Relaxed point defects in KAgTe (Pnma)

Each is one defect in a periodic cell, named by the atoms that it adds and removes. Nearby atoms may have rearranged, and its site needn't be the most stable one. Unless it was free, the lattice is the bulk crystal's, which may come from another functional.

One Te vacancy (Ag24K24Te23), relaxed in r2SCAN+rVV10:
71
Lattice="-8.4007 0 8.249 -8.4007 0 -8.249 -16.8013 -14.7343 0" pbc="T T T"
K -16.789 -8.577 -6.676
K -12.56 -3.696 -5.697
Te -18.512 -11.033 -4.956
Te -10.15 -1.208 -4.974
Te -18.513 -6.139 -4.94
Ag -15.394 -6.139 -4.756
Ag -23.879 -12.094 -4.692
Ag -7.078 -0.184 -4.692
Ag -26.078 -13.506 -3.668
Ag -18.264 -8.58 -3.46
Ag -9.784 -3.667 -3.483
Te -15.104 -8.598 -3.291
Te -15.104 -3.68 -3.291
K -21.133 -11.041 -2.612
K -21.056 -6.139 -2.556
K -4.332 -1.237 -2.612
K -12.638 -6.139 -2.54
K -12.641 -1.222 -2.534
K -25.213 -11.045 -1.629
K -16.857 -11.008 -1.575
K -8.412 -1.233 -1.629
K -16.846 -6.139 -1.542
Te -19.421 -13.506 -0.974
Te -27.581 -13.506 -0.938
Te -19.324 -8.608 -0.809
Te -10.911 -8.605 -0.826
Te -19.324 -3.671 -0.809
Te -10.911 -3.673 -0.826
Ag -22.463 -8.546 -0.697
Ag -5.662 -3.733 -0.697
Ag -30.834 -13.506 -0.633
Ag -14.019 -8.633 -0.625
Ag -14.019 -3.645 -0.625
Ag -22.177 -13.506 -0.239
Ag -27.95 -11.091 0.6
Ag -19.648 -11.084 0.633
Ag -11.149 -1.188 0.6
Ag -2.847 -1.195 0.633
Ag -19.557 -6.139 0.659
Ag -11.204 -6.139 0.651
Te -22.745 -11.018 0.826
Te -22.711 -6.139 0.845
Te -14.303 -6.139 0.82
Te -5.944 -1.26 0.826
Te -14.321 -11.118 0.888
Te -14.321 -1.16 0.888
K -16.955 -13.506 1.196
K -25.18 -13.506 1.566
K -8.389 -3.702 1.573
K -16.715 -8.68 1.659
K -16.715 -3.598 1.659
K -29.273 -13.506 2.503
K -12.582 -8.612 2.537
K -12.582 -3.666 2.537
K -20.961 -8.583 2.552
K -20.944 -13.506 2.754
Te -18.55 -11.07 3.275
Te -18.491 -6.139 3.305
Te -10.111 -1.245 3.293
Ag -23.817 -11.046 3.494
Ag -15.359 -6.139 3.503
Ag -7.015 -1.232 3.494
Ag -26.575 -13.506 4.704
Ag -18.185 -8.611 4.766
Ag -9.863 -3.698 4.789
Te -15.12 -8.637 4.924
Te -15.12 -3.642 4.924
Te -23.55 -13.506 4.975
K -21.041 -11.057 5.715
K -16.829 -6.139 6.659
K -8.456 -1.271 6.674
